Relaxed surfaces of TaOsHfSn (P4/nmm)

Miller indices refer to the conventional cell with roughly a = 3.2 Å, c = 14.1 Å. A slab's termination, or an adsorbate's site, needn't be the most stable one. Unless it was free, the lattice is the bulk crystal's, which may come from another functional.

A (001) slab (2 Hf, 2 Os, 2 Sn and 2 Ta atoms), relaxed in r2SCAN with the first 4 atoms held:
8
Lattice="3.1566 0 0 0 3.1566 0 0 0 27.9001" pbc="T T F"
Os 2.367 2.367 11.504
Ta 0.789 0.789 13.041
Ta 2.367 2.367 14.859
Os 0.789 0.789 16.396
Sn 2.367 2.367 7.353
Hf 0.789 0.789 9.714
Hf 2.367 2.367 18.186
Sn 0.789 0.789 20.547
